Relaxed structures from a DFT study of interstitial H in amorphous In-Ga-Zn oxide (In:Ga:Zn = 1:3:6)

They can include metastable forms and reference structures, such as a clean host or a free molecule. Learned potentials proposed many of the starting structures, and made any amorphous part.

A periodic cell (Ga21HIn7O84Zn42, charge +1), relaxed in r2SCAN:
155
Lattice="12.3828 0 0 0 12.3828 0 0 0 12.3828" pbc="T T T"
Zn 0.232 3.862 0.167
O 0.239 1.959 0.295
O 10.643 3.898 0.265
O 3.729 2.895 0.566
O 0.754 7.56 0.582
O 2.986 5.481 0.674
O 11.684 9.887 0.696
Ga 5.08 1.693 0.808
Ga 1.1 9.382 0.764
Ga 7.734 10.137 0.761
Zn 10.455 8.423 0.868
Zn 11.2 11.758 0.896
O 6.867 2.149 0.977
O 9.863 6.645 1.021
O 2.461 0.058 1.129
Ga 5.431 8.763 1.237
O 9.936 0.768 1.31
Zn 7.438 3.94 1.333
Zn 4.667 6.076 1.343
Zn 8.02 0.578 1.43
Ga 1.15 1.225 1.666
O 7.206 8.37 1.785
Zn 2.436 4.156 2.003
O 0.317 4.92 1.967
Zn 8.184 6.563 2.023
Zn 10.759 4.399 2.139
O 6.221 5.255 2.173
Ga 0.432 6.734 2.195
O 1.944 9.737 2.295
O 7.796 11.192 2.256
O 12.322 0.043 2.443
O 4.8 10.199 2.434
Zn 3.747 11.789 2.477
O 4.772 1.205 2.589
O 8.846 4.425 2.645
O 4.676 7.604 2.569
O 1.742 2.538 2.89
O 11.462 7.712 3.101
Zn 10.663 0.86 3.199
Zn 3.282 8.756 3.344
Zn 1.1 11.166 3.345
O 1.72 7.125 3.474
Zn 6.384 10.732 3.482
O 8.368 1.512 3.616
Zn 6.413 1.587 3.608
O 10.984 2.87 3.575
O 3.645 4.413 3.634
Zn 3.531 2.219 3.709
Zn 6.414 7.771 3.724
Ga 5.486 4.769 3.786
Ga 9.142 3.116 3.895
O 8.344 7.018 3.967
O 2.604 12.171 4.049
Ga 10.125 7.412 4.317
Zn 0.406 3.013 4.366
Zn 0.558 8.389 4.447
Zn 2.32 5.636 4.493
O 6.09 3.257 4.595
O 0.256 10.225 4.749
O 10.174 12.077 4.669
O 6.417 12.305 4.656
O 6.552 9.322 4.882
O 5.992 6.107 4.992
Zn 8.315 12.283 5.053
O 3.215 9.14 5.242
Ga 10.978 10.617 5.321
O 10.29 5.925 5.395
O 10 8.965 5.375
Ga 2.202 0.618 5.597
O 0.591 1.483 5.559
O 3.787 1.673 5.614
O 1.086 4.477 5.578
O 8.886 3.657 5.665
In 8.039 5.871 5.804
H 9.769 3.822 6.044
Zn 8.142 9.313 6.043
Zn 4.947 9.533 5.968
Zn 5.269 0.323 6.117
O 2.895 6.316 6.236
Zn 5.058 3.079 6.25
O 0.297 7.746 6.322
Zn 4.801 6.315 6.497
In 11.92 5.68 6.704
O 8.405 11.177 6.744
In 2.311 8.238 6.887
O 7.833 7.612 7.113
O 6.267 1.78 7.169
Zn 12.243 2.079 7.2
Ga 2.371 4.662 7.172
Zn 11.067 8.581 7.243
O 11.276 10.534 7.184
O 5.221 11.082 7.169
Zn 7.889 2.888 7.293
O 2.206 12.337 7.35
O 4.316 4.465 7.358
O 4.849 8.056 7.391
O 7.475 4.852 7.616
O 11.322 3.721 7.743
Zn 0.632 11.171 7.768
Zn 9.985 12.051 7.895
O 9.245 1.669 7.998
O 10.605 6.836 8.03
O 1.758 3.004 8.098
Zn 7.029 11.079 8.101
O 1.145 5.657 8.191
Ga 6.447 7.989 8.319
O 2.083 9.78 8.311
O 11.939 0.469 8.383
Zn 3.741 11.228 8.382
Ga 2.479 1.41 8.581
Zn 8.866 5.988 8.643
O 4.155 0.915 8.914
Zn 5.699 4.674 8.887
Ga 5.847 1.497 8.977
Ga 10.096 2.827 9.13
O 7.109 9.443 9.206
In 0.377 4.232 9.473
O 5.986 6.654 9.551
O 9.28 11.302 9.559
O 6.683 12.351 9.648
O 6.373 3.046 9.718
Zn 11.482 7.259 9.7
O 9.338 4.39 9.777
O 11.13 9.078 9.777
O 1.736 0.792 10.173
Ga 12.277 0.867 10.199
O 11.629 2.598 10.198
Zn 2.675 9.291 10.151
In 9.008 9.274 10.151
O 4.085 10.757 10.303
O 4.328 4.892 10.432
O 8.783 7.101 10.37
O 2.784 7.438 10.537
Ga 8.441 0.167 10.558
Ga 4.435 6.719 10.654
O 9.098 1.849 10.842
O 11.917 5.839 10.79
Zn 7.842 3.39 10.859
Zn 11.909 10.285 10.983
O 1.579 4.312 11.204
Ga 5.804 11.384 11.193
Zn 7.106 6.669 11.335
O 11.486 12.103 11.331
O 1.547 10.196 11.511
In 2.834 12.044 11.54
In 9.869 5.526 11.596
Zn 1.483 6.373 11.605
Ga 3.346 4.136 11.72
O 4.805 0.364 11.962
O 7.77 4.943 12.05
O 7.588 11.864 12.026
O 5.384 7.189 12.206
O 9.136 9.445 12.219
O 6.048 9.863 12.245
Zn 10.544 1.982 12.306

A periodic cell (Ga21HIn7O84Zn42, charge +1), relaxed in HSE06:
155
Lattice="12.3828 0 0 0 12.3828 0 0 0 12.3828" pbc="T T T"
Zn 0.23 3.855 0.151
O 0.242 1.956 0.306
O 10.645 3.895 0.257
O 3.735 2.907 0.566
O 0.754 7.556 0.59
O 2.997 5.484 0.664
O 11.684 9.886 0.704
Ga 5.065 1.69 0.821
Zn 10.433 8.437 0.844
Ga 1.095 9.374 0.768
Ga 7.721 10.145 0.753
Zn 11.221 11.772 0.896
O 6.845 2.141 1.03
O 9.846 6.662 0.99
O 2.455 0.058 1.126
Ga 5.436 8.777 1.245
O 9.939 0.772 1.312
Zn 7.429 3.942 1.322
Zn 4.675 6.095 1.332
Zn 8.027 0.574 1.419
Ga 1.156 1.228 1.674
O 7.205 8.376 1.788
Zn 2.446 4.159 2.003
O 0.329 4.91 1.955
Zn 8.198 6.562 2.027
Zn 10.776 4.357 2.133
O 6.215 5.253 2.173
Ga 0.433 6.72 2.193
O 7.791 11.191 2.244
O 1.939 9.737 2.291
O 12.326 0.05 2.446
O 4.798 10.207 2.429
Zn 3.732 11.794 2.492
O 4.754 1.2 2.593
O 8.856 4.415 2.622
O 4.676 7.617 2.558
O 1.75 2.535 2.896
O 11.452 7.657 3.116
Zn 10.658 0.855 3.203
Zn 3.279 8.762 3.34
Zn 1.091 11.159 3.351
O 1.713 7.117 3.47
Zn 6.384 10.733 3.476
O 8.372 1.516 3.633
Zn 6.414 1.585 3.599
O 10.982 2.871 3.586
O 3.636 4.434 3.631
Zn 3.543 2.24 3.716
Zn 6.416 7.772 3.716
Ga 5.477 4.775 3.779
Ga 9.138 3.12 3.881
O 8.346 6.998 3.974
O 2.592 12.148 4.072
Ga 10.121 7.385 4.336
Zn 0.414 3.008 4.372
Zn 0.531 8.367 4.433
Zn 2.317 5.648 4.514
O 6.045 3.249 4.576
O 6.42 12.306 4.65
O 0.232 10.2 4.729
O 10.171 12.059 4.662
O 6.551 9.32 4.874
O 5.984 6.101 4.99
Zn 8.317 12.292 5.061
O 3.228 9.123 5.245
Ga 10.97 10.605 5.317
O 10.283 5.917 5.432
O 10.001 8.951 5.372
Ga 2.205 0.621 5.602
O 0.602 1.493 5.574
O 3.785 1.665 5.613
O 8.859 3.689 5.633
O 1.084 4.482 5.594
In 8.014 5.884 5.811
H 9.734 3.922 5.977
Zn 8.141 9.312 6.031
Zn 4.956 9.525 5.982
Zn 5.283 0.323 6.115
Zn 5.049 3.071 6.252
O 2.885 6.326 6.26
O 0.3 7.733 6.315
Zn 4.789 6.323 6.494
In 11.924 5.675 6.719
O 8.404 11.172 6.744
In 2.297 8.248 6.866
O 7.838 7.611 7.105
O 6.277 1.79 7.168
Zn 12.256 2.08 7.218
Ga 2.365 4.664 7.184
Zn 11.07 8.57 7.218
O 11.282 10.528 7.175
O 5.226 11.084 7.172
Zn 7.907 2.896 7.282
O 4.307 4.466 7.351
O 4.876 8.052 7.392
O 2.206 12.343 7.355
O 7.491 4.861 7.612
O 11.344 3.728 7.765
Zn 0.636 11.171 7.765
Zn 9.987 12.041 7.901
O 9.263 1.686 7.992
O 10.618 6.838 8.03
O 1.766 3.003 8.116
Zn 7.034 11.071 8.112
O 1.139 5.649 8.199
Ga 6.463 7.977 8.32
O 2.083 9.766 8.3
O 11.947 0.464 8.392
Zn 3.75 11.243 8.386
Ga 2.479 1.407 8.59
Zn 8.883 5.983 8.646
O 4.16 0.93 8.898
Zn 5.682 4.669 8.889
Ga 5.851 1.499 8.969
Ga 10.117 2.83 9.127
O 7.132 9.426 9.199
In 0.379 4.238 9.483
O 5.987 6.649 9.548
O 9.263 11.303 9.559
O 6.37 3.045 9.711
Zn 11.467 7.257 9.704
O 6.676 12.356 9.651
O 9.354 4.385 9.779
O 11.118 9.076 9.81
Zn 2.671 9.296 10.145
O 1.744 0.779 10.18
Ga 12.288 0.866 10.202
O 11.644 2.594 10.196
In 9.01 9.273 10.152
O 4.075 10.773 10.309
O 4.33 4.898 10.441
O 8.797 7.098 10.367
O 2.802 7.446 10.543
Ga 8.432 0.167 10.556
Ga 4.445 6.721 10.659
O 9.098 1.84 10.837
Zn 7.855 3.393 10.826
O 11.913 5.836 10.793
Zn 11.91 10.284 11.004
O 1.584 4.315 11.202
Ga 5.793 11.401 11.204
Zn 7.115 6.655 11.322
O 11.493 12.108 11.33
O 1.549 10.188 11.521
In 9.873 5.518 11.598
Zn 1.502 6.38 11.612
In 2.828 12.037 11.55
Ga 3.346 4.141 11.72
O 4.789 0.373 11.966
O 7.778 4.93 12.037
O 7.574 11.873 12.02
O 5.398 7.197 12.196
O 9.118 9.463 12.207
O 6.037 9.876 12.249
Zn 10.545 1.978 12.301

A periodic cell (Ga21HIn7O84Zn42, charge +1), relaxed in r2SCAN:
155
Lattice="12.3828 0 0 0 12.3828 0 0 0 12.3828" pbc="T T T"
Zn 0.264 3.866 0.168
O 10.671 3.889 0.232
O 0.286 1.974 0.344
O 3.76 2.9 0.577
O 0.738 7.559 0.554
O 2.979 5.487 0.673
Ga 1.122 9.371 0.75
O 11.715 9.919 0.73
Ga 5.099 1.684 0.807
Ga 7.734 10.12 0.808
Zn 10.477 8.454 0.914
Zn 11.233 11.79 0.932
O 6.892 2.144 0.96
O 9.864 6.681 1
O 2.463 0.043 1.135
Ga 5.436 8.757 1.245
O 9.949 0.804 1.282
Zn 8.042 0.587 1.444
Zn 7.454 3.927 1.353
Zn 4.649 6.069 1.385
Ga 1.195 1.24 1.715
O 7.22 8.38 1.774
Zn 2.414 4.17 2.02
O 0.328 4.911 1.962
Zn 8.208 6.517 2.03
Zn 10.785 4.314 2.129
O 6.231 5.247 2.186
Ga 0.422 6.731 2.168
O 1.987 9.724 2.265
O 7.817 11.211 2.281
O 4.828 10.201 2.442
O 12.322 0.087 2.481
Zn 3.771 11.796 2.483
O 4.817 1.164 2.578
O 8.887 4.445 2.598
O 4.696 7.607 2.596
O 1.824 2.524 2.946
O 11.459 7.758 3.033
Zn 10.628 0.927 3.21
Zn 1.111 11.151 3.285
O 1.707 7.122 3.446
Zn 3.301 8.766 3.351
Zn 6.394 10.755 3.501
Zn 6.489 1.567 3.586
O 10.983 2.907 3.631
O 3.61 4.532 3.592
O 8.437 1.578 3.655
Zn 3.697 2.322 3.744
Zn 6.431 7.782 3.724
Ga 5.465 4.8 3.796
O 8.348 7.062 3.943
Ga 9.142 3.246 4.005
O 2.623 12.074 4.058
Ga 10.134 7.429 4.252
Zn 0.432 2.987 4.369
Zn 0.577 8.368 4.43
O 5.725 3.134 4.489
Zn 2.289 5.662 4.509
O 0.282 10.202 4.695
O 10.207 12.079 4.68
O 6.48 12.319 4.696
O 6.565 9.337 4.89
O 6 6.102 5.003
Zn 8.368 12.318 5.081
O 10.334 5.977 5.346
O 10.002 8.979 5.332
O 3.222 9.107 5.253
Ga 11.015 10.596 5.26
O 8.467 3.889 5.525
Ga 2.195 0.575 5.557
O 0.583 1.441 5.551
O 1.089 4.447 5.589
O 3.763 1.609 5.651
In 8.076 5.916 5.797
Zn 8.154 9.332 6.031
Zn 4.952 9.503 5.974
Zn 5.279 0.324 6.12
O 2.918 6.286 6.248
Zn 4.972 3.042 6.296
O 0.323 7.674 6.278
Zn 4.828 6.275 6.524
In 11.88 5.586 6.683
O 8.473 11.19 6.805
In 2.317 8.189 6.887
Zn 7.733 3.147 7.1
O 7.868 7.658 7.115
Zn 11.057 8.446 7.118
O 11.392 10.381 7.128
O 6.278 1.81 7.203
Zn 12.233 2.034 7.18
Ga 2.36 4.645 7.174
O 5.247 11.07 7.164
O 2.198 12.301 7.331
O 4.29 4.436 7.401
O 4.876 8.033 7.391
O 7.357 5 7.724
Zn 0.705 11.087 7.723
O 11.339 3.652 7.812
O 9.143 1.908 7.873
Zn 10.135 11.648 7.939
O 10.598 6.783 8.024
O 1.746 2.967 8.094
Zn 7.023 11.062 8.109
O 1.116 5.626 8.176
O 11.839 0.389 8.334
H 8.57 1.246 8.277
Ga 6.466 7.987 8.33
O 2.127 9.74 8.3
Zn 3.765 11.206 8.378
Ga 2.48 1.375 8.548
Zn 8.828 6.02 8.667
O 4.155 0.888 8.896
Zn 5.69 4.701 8.944
Ga 5.828 1.518 9.01
Ga 10.111 2.901 9.167
O 7.122 9.449 9.219
In 0.401 4.199 9.485
O 5.98 6.716 9.612
O 9.28 11.292 9.605
O 6.715 12.371 9.641
Zn 11.489 7.261 9.673
O 6.31 3.046 9.806
O 9.32 4.422 9.802
O 11.109 9.073 9.825
O 1.701 0.717 10.113
Ga 12.245 0.798 10.131
O 11.636 2.544 10.216
In 8.993 9.245 10.209
Zn 2.675 9.296 10.157
O 4.09 10.756 10.307
O 8.77 7.105 10.399
O 4.328 4.93 10.451
O 2.77 7.447 10.539
Ga 8.445 0.141 10.627
O 9.101 1.847 10.721
Ga 4.427 6.755 10.689
O 11.927 5.832 10.766
Zn 7.824 3.405 10.874
Zn 11.883 10.277 11.036
O 1.603 4.297 11.198
Ga 5.794 11.379 11.203
O 11.461 12.114 11.342
Zn 7.091 6.663 11.375
O 1.541 10.203 11.5
In 2.82 12.054 11.538
In 9.883 5.545 11.614
Zn 1.475 6.365 11.586
Ga 3.369 4.144 11.739
O 4.797 0.381 11.932
O 7.777 4.946 12.069
O 7.565 11.877 12.062
Zn 10.612 1.973 12.261
O 5.365 7.2 12.252
O 9.168 9.505 12.259
O 6.06 9.865 12.25

A periodic cell (Ga21HIn7O84Zn42, charge +1), relaxed in HSE06:
155
Lattice="12.3828 0 0 0 12.3828 0 0 0 12.3828" pbc="T T T"
Zn 0.258 3.864 0.152
O 10.667 3.886 0.227
O 0.283 1.975 0.352
O 3.765 2.912 0.575
O 0.743 7.556 0.561
O 2.988 5.489 0.66
O 11.713 9.915 0.735
Ga 5.082 1.68 0.821
Ga 1.116 9.365 0.753
Ga 7.722 10.119 0.806
Zn 10.457 8.462 0.902
Zn 11.249 11.8 0.932
O 6.868 2.133 1.02
O 9.845 6.691 0.975
O 2.455 0.047 1.129
Ga 5.439 8.767 1.248
O 9.949 0.805 1.283
Zn 7.449 3.926 1.345
Zn 8.047 0.577 1.424
Zn 4.657 6.085 1.374
Ga 1.195 1.244 1.718
O 7.216 8.388 1.777
O 0.336 4.905 1.947
Zn 2.428 4.172 2.018
Zn 8.219 6.502 2.039
Zn 10.795 4.282 2.126
O 6.228 5.246 2.186
Ga 0.425 6.718 2.164
O 1.98 9.729 2.26
O 7.811 11.21 2.269
O 4.824 10.207 2.436
O 12.323 0.095 2.482
Zn 3.751 11.797 2.493
O 4.8 1.154 2.582
O 8.893 4.435 2.589
O 4.694 7.618 2.584
O 1.827 2.524 2.946
O 11.447 7.713 3.038
Zn 10.618 0.927 3.213
Zn 3.301 8.778 3.345
Zn 1.1 11.15 3.292
O 1.699 7.116 3.442
Zn 6.394 10.757 3.494
Zn 6.489 1.572 3.581
O 10.981 2.912 3.643
O 3.606 4.553 3.589
O 8.443 1.585 3.681
Zn 3.7 2.322 3.747
Zn 6.433 7.785 3.716
Ga 5.458 4.804 3.79
O 8.349 7.049 3.946
Ga 9.14 3.253 4.005
O 2.607 12.067 4.075
Ga 10.13 7.408 4.264
Zn 0.439 2.986 4.375
Zn 0.548 8.35 4.412
O 5.699 3.136 4.474
Zn 2.292 5.674 4.525
O 0.259 10.181 4.677
O 10.206 12.063 4.674
O 6.483 12.322 4.688
O 6.564 9.338 4.882
O 5.993 6.098 4.999
Zn 8.372 12.332 5.09
O 10.003 8.968 5.326
O 3.237 9.099 5.253
Ga 11.008 10.587 5.257
O 10.329 5.976 5.374
O 8.441 3.904 5.507
Ga 2.196 0.581 5.566
O 0.594 1.454 5.566
O 1.088 4.457 5.602
O 3.763 1.602 5.65
In 8.061 5.917 5.797
Zn 8.154 9.327 6.019
Zn 4.964 9.499 5.989
Zn 5.293 0.324 6.118
Zn 4.964 3.036 6.292
O 2.906 6.302 6.269
O 0.325 7.666 6.269
Zn 4.816 6.287 6.516
In 11.881 5.584 6.692
O 8.472 11.183 6.803
In 2.3 8.207 6.86
Zn 7.747 3.157 7.099
O 7.877 7.65 7.104
Zn 11.058 8.436 7.094
O 11.396 10.377 7.12
O 6.282 1.823 7.199
Zn 12.246 2.033 7.201
Ga 2.353 4.652 7.181
O 5.252 11.075 7.169
O 2.197 12.311 7.341
O 4.279 4.441 7.387
O 4.907 8.031 7.391
O 7.367 5.006 7.723
Zn 0.706 11.09 7.729
O 11.349 3.657 7.821
O 9.152 1.926 7.877
Zn 10.138 11.625 7.947
O 10.611 6.784 8.024
O 1.749 2.967 8.11
Zn 7.029 11.054 8.12
O 1.105 5.618 8.179
O 11.848 0.382 8.349
H 8.587 1.261 8.278
Ga 6.486 7.972 8.328
O 2.124 9.729 8.288
Zn 3.772 11.223 8.383
Ga 2.48 1.378 8.562
Zn 8.843 6.017 8.668
O 4.158 0.905 8.888
Zn 5.679 4.699 8.937
Ga 5.832 1.52 9
Ga 10.127 2.904 9.17
O 7.148 9.429 9.21
In 0.403 4.206 9.491
O 5.984 6.71 9.609
O 9.268 11.288 9.606
O 6.709 12.376 9.641
Zn 11.478 7.257 9.676
O 6.311 3.046 9.793
O 9.336 4.419 9.804
O 11.098 9.07 9.851
O 1.71 0.712 10.124
Ga 12.255 0.801 10.139
Zn 2.673 9.3 10.15
O 11.649 2.544 10.21
In 8.996 9.242 10.215
O 4.082 10.771 10.313
O 8.783 7.101 10.398
O 4.33 4.933 10.455
O 2.788 7.453 10.544
Ga 8.438 0.142 10.619
O 9.104 1.84 10.713
Ga 4.438 6.754 10.691
Zn 7.835 3.413 10.839
O 11.925 5.828 10.77
Zn 11.883 10.275 11.052
O 1.605 4.299 11.193
Ga 5.786 11.395 11.215
O 11.47 12.117 11.342
Zn 7.099 6.649 11.364
O 1.543 10.196 11.508
In 2.815 12.046 11.547
In 9.886 5.538 11.616
Zn 1.494 6.371 11.592
Ga 3.368 4.147 11.735
O 4.783 0.387 11.938
O 7.784 4.933 12.06
O 7.555 11.886 12.051
O 5.377 7.208 12.243
Zn 10.611 1.97 12.261
O 9.151 9.513 12.253
O 6.052 9.877 12.254

A periodic cell (Ga21HIn7O84Zn42, charge -1), relaxed in r2SCAN:
155
Lattice="12.3828 0 0 0 12.3828 0 0 0 12.3828" pbc="T T T"
Zn 0.253 3.888 0.158
O 10.678 3.935 0.307
O 0.258 1.996 0.374
O 3.779 2.909 0.548
O 0.765 7.556 0.561
O 2.998 5.481 0.656
O 11.7 9.899 0.729
Ga 7.713 10.117 0.694
Ga 5.062 1.653 0.841
Ga 1.112 9.38 0.752
Zn 10.445 8.459 0.877
O 9.825 6.701 1.012
Zn 11.243 11.782 0.975
O 2.454 0.053 1.129
Zn 8.059 0.539 1.133
O 6.84 2.112 1.23
Ga 5.433 8.759 1.227
O 9.947 0.775 1.343
Zn 7.521 3.913 1.346
Zn 4.669 6.056 1.364
Ga 1.186 1.246 1.727
O 7.218 8.386 1.742
Zn 2.419 4.174 2.014
O 0.358 4.907 1.98
Zn 8.167 6.52 2.027
O 7.699 11.25 2.119
Zn 10.816 4.267 2.209
O 6.275 5.264 2.165
Ga 0.439 6.726 2.171
O 1.943 9.739 2.287
O 4.779 10.173 2.411
O 12.335 0.098 2.515
Zn 3.723 11.775 2.511
O 4.741 1.121 2.584
O 4.7 7.589 2.582
O 8.903 4.383 2.672
O 1.841 2.53 2.949
O 11.46 7.695 3.067
Zn 10.562 0.886 3.243
Zn 3.292 8.762 3.327
Zn 6.568 1.561 3.431
O 1.724 7.134 3.448
Zn 6.383 10.755 3.43
Zn 1.078 11.156 3.359
O 3.625 4.57 3.571
O 11.022 2.884 3.695
Zn 6.423 7.754 3.719
O 8.514 1.554 3.816
Zn 3.715 2.32 3.752
Ga 5.483 4.794 3.761
O 8.331 7.007 3.958
Ga 9.185 3.226 4.118
O 2.623 12.036 4.121
Ga 10.123 7.35 4.277
O 10.064 11.719 4.311
Zn 0.478 2.981 4.426
O 5.743 3.112 4.398
Zn 0.541 8.347 4.428
Zn 2.311 5.678 4.523
O 6.445 12.328 4.583
O 6.544 9.333 4.83
O 0.284 10.173 4.762
O 6 6.074 5.002
Zn 8.361 12.287 5.025
O 3.232 9.094 5.232
O 10.325 5.869 5.332
Ga 10.974 10.534 5.265
O 10.006 8.875 5.368
Ga 2.219 0.584 5.607
O 0.622 1.45 5.59
O 3.765 1.653 5.649
O 1.125 4.472 5.595
O 8.486 3.805 5.658
In 8.055 5.834 5.843
Zn 4.952 9.534 5.949
Zn 5.31 0.362 6.041
Zn 8.141 9.292 5.978
Zn 5.043 3.088 6.241
O 2.902 6.33 6.275
O 0.284 7.672 6.285
H 10.327 0.854 6.505
Zn 4.819 6.329 6.511
In 11.873 5.565 6.69
O 8.387 11.145 6.675
In 2.267 8.238 6.86
Zn 11.711 1.69 6.98
O 7.843 7.627 7.088
O 11.281 10.463 7.132
O 5.22 11.11 7.105
O 6.259 1.835 7.151
Ga 2.383 4.673 7.2
Zn 11.053 8.504 7.171
Zn 7.91 2.971 7.282
O 4.349 4.495 7.342
O 4.893 8.076 7.381
O 2.204 12.311 7.376
O 11.353 3.563 7.758
O 7.405 4.944 7.785
Zn 0.623 11.114 7.808
Zn 10.007 12.022 7.758
O 10.586 6.789 8.013
Zn 7.02 11.107 8.031
O 1.921 3.098 8.216
O 1.076 5.64 8.183
Ga 6.478 8.011 8.32
O 2.051 9.741 8.299
Zn 3.772 11.301 8.353
O 12.02 0.346 8.5
O 8.894 1.774 8.472
Ga 2.443 1.414 8.568
Zn 8.827 6.031 8.693
O 4.142 0.932 8.889
Ga 5.825 1.555 8.948
Zn 5.702 4.701 8.918
Ga 10.131 2.934 9.114
O 7.141 9.492 9.171
In 0.427 4.131 9.446
O 9.323 11.383 9.47
O 5.99 6.746 9.607
O 6.656 12.377 9.556
Zn 11.481 7.239 9.665
O 6.248 3.054 9.846
O 9.374 4.45 9.836
O 11.15 9.072 9.806
Zn 2.672 9.32 10.125
In 9.035 9.357 10.123
O 1.767 0.882 10.234
Ga 12.3 0.861 10.255
O 11.581 2.574 10.265
O 4.084 10.779 10.262
Ga 8.432 0.314 10.364
O 4.303 4.956 10.41
O 8.79 7.159 10.387
O 2.779 7.473 10.546
Ga 4.435 6.771 10.677
Zn 7.845 3.42 10.803
O 11.936 5.832 10.778
Zn 11.896 10.303 11.007
Ga 5.834 11.391 11.129
O 8.956 1.863 11.179
O 1.596 4.302 11.195
Zn 7.124 6.698 11.362
O 11.534 12.111 11.417
O 1.56 10.208 11.508
In 2.856 12.064 11.54
In 9.893 5.554 11.633
Zn 1.463 6.37 11.552
Ga 3.37 4.145 11.706
O 7.62 11.823 11.843
O 4.841 0.362 11.944
O 7.778 4.952 12.066
O 5.377 7.195 12.241
O 9.164 9.486 12.191
O 6.021 9.857 12.199
Zn 10.565 2.006 12.348

A periodic cell (Ga21HIn7O84Zn42, charge -1), relaxed in HSE06:
155
Lattice="12.3828 0 0 0 12.3828 0 0 0 12.3828" pbc="T T T"
Zn 0.248 3.885 0.14
O 10.678 3.93 0.302
O 0.261 1.999 0.38
O 3.791 2.921 0.546
O 3.005 5.482 0.647
O 0.771 7.556 0.568
O 11.7 9.898 0.733
Ga 7.699 10.12 0.696
Ga 5.057 1.655 0.847
Ga 1.109 9.376 0.755
Zn 10.425 8.47 0.859
O 9.811 6.71 0.984
Zn 11.258 11.794 0.973
O 2.447 0.058 1.123
Zn 8.061 0.536 1.142
O 6.832 2.107 1.239
Ga 5.435 8.769 1.233
O 9.948 0.777 1.342
Zn 7.511 3.913 1.345
Zn 4.675 6.073 1.356
Ga 1.188 1.251 1.73
O 7.215 8.393 1.746
Zn 2.428 4.181 2.018
O 0.367 4.903 1.964
Zn 8.181 6.514 2.033
O 7.7 11.246 2.118
Zn 10.826 4.244 2.203
O 6.269 5.262 2.168
Ga 0.442 6.716 2.167
O 1.943 9.745 2.281
O 4.779 10.18 2.41
O 12.338 0.106 2.514
Zn 3.709 11.777 2.513
O 4.736 1.114 2.581
O 4.697 7.602 2.573
O 8.911 4.381 2.659
O 1.846 2.53 2.951
O 11.448 7.651 3.069
Zn 10.553 0.888 3.241
Zn 3.291 8.772 3.327
Zn 6.565 1.568 3.441
O 1.714 7.132 3.446
Zn 6.384 10.758 3.429
Zn 1.073 11.157 3.362
O 3.618 4.595 3.57
O 11.021 2.893 3.705
Zn 6.423 7.757 3.713
O 8.516 1.567 3.821
Zn 3.718 2.31 3.752
Ga 5.472 4.8 3.759
O 8.332 6.995 3.96
Ga 9.185 3.238 4.111
O 2.612 12.035 4.132
Ga 10.118 7.332 4.287
O 10.066 11.727 4.322
Zn 0.486 2.979 4.433
O 5.712 3.115 4.388
Zn 0.51 8.334 4.41
Zn 2.311 5.694 4.54
O 6.454 12.332 4.583
O 0.263 10.159 4.74
O 6.539 9.332 4.825
O 5.994 6.07 4.999
Zn 8.368 12.301 5.039
O 3.24 9.085 5.238
Ga 10.967 10.532 5.261
O 10.32 5.871 5.359
O 10.006 8.872 5.353
Ga 2.221 0.584 5.616
O 0.632 1.458 5.605
O 3.766 1.641 5.648
O 8.458 3.821 5.633
O 1.125 4.48 5.605
In 8.04 5.837 5.843
Zn 5.324 0.361 6.043
Zn 8.139 9.287 5.965
Zn 4.959 9.526 5.968
Zn 5.03 3.08 6.242
O 2.892 6.343 6.296
O 0.283 7.661 6.269
H 10.318 0.844 6.509
Zn 4.809 6.335 6.506
In 11.872 5.559 6.698
O 8.383 11.134 6.676
In 2.244 8.248 6.836
Zn 11.713 1.683 6.99
O 6.258 1.843 7.149
O 7.854 7.62 7.077
Zn 11.052 8.489 7.142
O 11.287 10.451 7.122
O 5.228 11.113 7.112
Ga 2.375 4.678 7.205
Zn 7.913 2.983 7.27
O 4.337 4.498 7.333
O 4.926 8.069 7.381
O 2.211 12.316 7.386
O 11.362 3.567 7.764
O 7.413 4.955 7.78
Zn 0.627 11.109 7.809
Zn 10.011 11.992 7.765
O 10.598 6.788 8.013
Zn 7.029 11.095 8.048
O 1.925 3.101 8.228
O 1.065 5.631 8.183
Ga 6.5 7.994 8.318
O 2.03 9.715 8.29
Zn 3.795 11.333 8.366
O 12.026 0.335 8.505
O 8.905 1.803 8.455
Ga 2.446 1.419 8.577
Zn 8.841 6.024 8.695
O 4.147 0.954 8.886
Ga 5.836 1.557 8.943
Zn 5.696 4.699 8.912
Ga 10.143 2.938 9.113
O 7.165 9.47 9.165
In 0.433 4.134 9.448
O 9.305 11.376 9.476
O 5.994 6.741 9.606
O 6.652 12.381 9.564
Zn 11.464 7.236 9.67
O 6.257 3.057 9.832
O 9.389 4.449 9.84
O 11.136 9.068 9.841
Zn 2.665 9.323 10.115
In 9.036 9.349 10.131
O 1.771 0.867 10.234
Ga 12.307 0.861 10.251
O 11.598 2.573 10.253
O 4.073 10.793 10.268
Ga 8.426 0.301 10.377
O 4.311 4.959 10.42
O 8.801 7.153 10.386
O 2.797 7.48 10.549
Ga 4.445 6.77 10.681
Zn 7.856 3.415 10.786
O 11.937 5.832 10.784
Zn 11.898 10.302 11.027
Ga 5.823 11.406 11.145
O 8.964 1.853 11.159
O 1.6 4.305 11.19
Zn 7.13 6.679 11.352
O 11.54 12.118 11.414
O 1.564 10.204 11.516
In 2.849 12.06 11.547
In 9.895 5.543 11.635
Zn 1.477 6.378 11.554
Ga 3.37 4.15 11.706
O 7.602 11.832 11.85
O 4.823 0.367 11.95
O 7.785 4.939 12.061
O 5.388 7.203 12.235
O 9.145 9.501 12.187
O 6.01 9.87 12.205
Zn 10.564 2.001 12.342
